Relaxed structures from a DFT study of Al in place of Hf at the 180° domain wall on (010) in polar orthorhombic (Pca21) HfO2

They can include metastable forms and reference structures, such as a clean host or a free molecule. Learned potentials proposed many of the starting structures, and made any amorphous part.

The defect with the wall at one place (AlHf55O112, charge -1), relaxed in r2SCAN+rVV10:
168
Lattice="5.0433 5.2312 0 -5.0433 5.2312 0 0.0001 0.0002 35.0619" pbc="T T T"
O -1.226 1.37 0.224
O -3.748 6.479 0.224
O 1.296 6.479 0.224
O -1.226 6.601 0.224
Hf 0.078 2.796 1.149
Hf -2.443 5.052 1.149
Hf 2.6 5.052 1.149
Hf 0.078 8.027 1.149
O -3.09 3.284 2.116
O 1.953 3.284 2.116
O -0.569 4.563 2.116
O -0.569 9.794 2.116
O -0.55 1.942 2.88
O -3.072 5.903 2.88
O 1.971 5.903 2.88
O -0.55 7.174 2.88
Hf 0.119 0.171 3.844
Hf 0.119 5.402 3.845
Hf -2.403 7.674 3.844
Hf 2.64 7.674 3.844
O -1.136 3.842 4.802
O -3.657 4.002 4.802
O 1.386 4.002 4.802
O -1.135 9.073 4.802
O -1.141 1.226 5.213
O -1.141 6.458 5.213
O -3.662 6.618 5.213
O 1.381 6.618 5.213
Hf 0.126 2.785 6.184
Hf -2.396 5.057 6.183
Hf 2.648 5.058 6.184
Hf 0.126 8.017 6.184
O -3.078 3.298 7.157
O 1.966 3.298 7.156
O -0.556 4.545 7.156
O -0.557 9.775 7.157
O -0.555 1.922 7.879
O -3.076 5.92 7.879
O 1.967 5.92 7.879
O -0.554 7.153 7.879
Hf 0.141 0.165 8.878
Hf 0.14 5.396 8.877
Hf -2.382 7.676 8.877
Hf 2.662 7.677 8.878
O -1.106 3.832 9.828
O -3.629 4.009 9.829
O 1.415 4.007 9.828
O -1.107 9.062 9.831
O -1.121 1.218 10.229
O -1.12 6.452 10.23
O -3.642 6.621 10.23
O 1.401 6.619 10.23
Hf 0.15 2.784 11.223
Hf -2.368 5.057 11.224
Hf 2.67 5.054 11.217
Hf 0.151 8.011 11.223
O -3.054 3.294 12.176
O 1.986 3.295 12.185
O -0.529 4.548 12.179
O -0.543 9.768 12.188
O -0.55 1.911 12.896
O -3.066 5.928 12.9
O 1.98 5.919 12.899
O -0.538 7.153 12.906
Hf 0.152 0.168 13.906
Hf 0.167 5.389 13.922
Hf -2.361 7.685 13.921
Hf 2.666 7.667 13.911
O -1.083 3.816 14.831
O -3.615 4.004 14.823
O 1.442 4.01 14.861
O -1.081 9.064 14.894
O -1.109 6.446 15.249
O -3.637 6.618 15.243
O -1.11 1.218 15.259
O 1.411 6.615 15.26
Hf -2.355 5.038 16.198
Hf 0.146 2.757 16.274
Hf 2.712 5.059 16.29
Hf 0.17 8.032 16.289
O -2.994 3.256 17.145
O 1.992 3.288 17.176
O -0.532 4.518 17.172
O -0.459 9.795 17.284
O -3.037 5.891 17.876
O 1.908 5.902 17.921
O -0.596 7.162 17.926
O -0.495 1.834 17.982
Al -4.643 5.47 18.663
Hf 0.026 5.414 18.91
Hf 2.614 7.62 18.923
Hf -2.474 7.689 18.926
O -3.828 4.043 19.725
O -1.255 3.889 19.804
O 1.262 3.988 19.824
O -1.304 9.026 19.92
O 1.227 1.333 20.153
O 1.259 6.61 20.238
O -1.256 6.46 20.27
O 3.744 6.578 20.392
Hf -2.554 5.058 21.139
Hf 0.011 2.782 21.174
Hf 2.592 5.063 21.157
Hf 0.018 8.057 21.155
O -3.153 3.295 22.12
O 1.879 3.277 22.158
O -0.658 4.558 22.15
O -0.618 9.805 22.185
O -3.153 5.905 22.911
O 1.91 5.897 22.93
O -0.617 7.194 22.924
O -0.598 1.981 22.977
Hf 0.032 5.414 23.833
Hf -2.488 7.674 23.849
Hf 2.556 7.672 23.844
Hf 0.034 0.195 23.877
O 1.265 3.876 24.818
O -1.257 3.985 24.82
O 3.786 3.985 24.824
O 1.269 9.106 24.809
O 1.302 1.376 25.272
O -1.222 6.478 25.262
O 3.811 6.485 25.283
O 1.297 6.611 25.265
Hf -0.004 2.801 26.169
Hf -2.519 5.058 26.172
Hf 2.512 5.059 26.172
Hf -0.003 8.027 26.167
O -1.868 3.293 27.163
O -4.39 4.564 27.155
O 0.65 4.564 27.161
O -1.87 8.522 27.161
O 0.635 1.955 27.928
O -1.883 5.901 27.929
O 3.155 5.897 27.933
O 0.637 7.187 27.928
Hf -0.019 0.18 28.863
Hf -0.019 5.413 28.868
Hf -2.541 7.675 28.865
Hf 2.503 7.674 28.866
O 1.255 3.855 29.842
O -1.267 3.999 29.843
O 3.777 3.998 29.842
O 1.255 9.087 29.841
O -1.278 1.387 30.265
O -3.801 6.466 30.263
O 1.243 6.468 30.265
O -1.279 6.618 30.264
Hf -0.008 2.791 31.201
Hf -2.531 5.062 31.201
Hf 2.514 5.061 31.201
Hf -0.008 8.023 31.201
O -1.864 3.292 32.177
O -4.385 4.56 32.178
O 0.659 4.56 32.178
O -1.864 8.523 32.178
O 0.668 1.953 32.945
O -1.854 5.898 32.945
O 3.19 5.898 32.946
O 0.667 7.185 32.946
Hf 0.023 0.182 33.897
Hf 0.023 5.413 33.897
Hf -2.498 7.668 33.897
Hf 2.545 7.668 33.897
O -1.196 3.865 34.835
O -3.718 3.984 34.836
O 1.326 3.984 34.836
O -1.196 9.096 34.835
